Relaxed structures from a DFT study of gaseous B(SiH3)Cl2; name: dichloro(silyl)borane

They can include metastable forms and fragments. An ion may have rearranged or come apart. Learned potentials proposed many of the starting structures.

The cation of B(SiH3)Cl2 (1 B, 2 Cl, 3 H and 1 Si atoms, charge +1, doublet), relaxed in ωB97X-D3(BJ):
7
pbc="F F F"
B 0.822 -0.339 -0.916
Si -0.708 0.277 0.738
H 0.329 0.457 1.771
H -1.3 1.491 0.158
H -1.563 -0.915 0.844
Cl 0.97 -2.003 -0.961
Cl 1.45 1.032 -1.634

The anion of B(SiH3)Cl2 (1 B, 2 Cl, 3 H and 1 Si atoms, charge -1, doublet), relaxed in ωB97X-D3(BJ):
7
pbc="F F F"
B -0.137 0.704 0.88
Si 0.266 -0.421 -0.667
H -0.725 -1.49 -1.093
H 0.447 0.371 -1.929
H 1.534 -1.207 -0.499
Cl -1.397 2.034 0.733
Cl 0.014 0.008 2.575

The neutral form of B(SiH3)Cl (1 B, 1 Cl, 3 H and 1 Si atoms, doublet), relaxed in ωB97X-D3(BJ):
6
pbc="F F F"
B -0.724 -1.062 -0.573
Si 0.088 0.602 0.187
H 1.456 0.427 0.743
H 0.133 1.609 -0.902
H -0.814 1.086 1.261
Cl -0.138 -2.662 -0.715

The cation of B(SiH3)Cl (1 B, 1 Cl, 3 H and 1 Si atoms, charge +1, singlet), relaxed in ωB97X-D3(BJ):
6
pbc="F F F"
B -0.021 -1.209 -0.314
Si 0.013 0.761 0.198
H 1.322 0.898 0.861
H -0.107 1.434 -1.108
H -1.159 0.883 1.082
Cl -0.049 -2.766 -0.72

The anion of B(SiH3)Cl (1 B, 1 Cl, 3 H and 1 Si atoms, charge -1, triplet), relaxed in ωB97X-D3(BJ):
6
pbc="F F F"
B -0.801 -1.211 -0.124
Si 0.042 0.5 0.223
H 1.405 0.504 0.891
H 0.311 1.417 -0.956
H -0.791 1.351 1.138
Cl -0.166 -2.56 -1.172
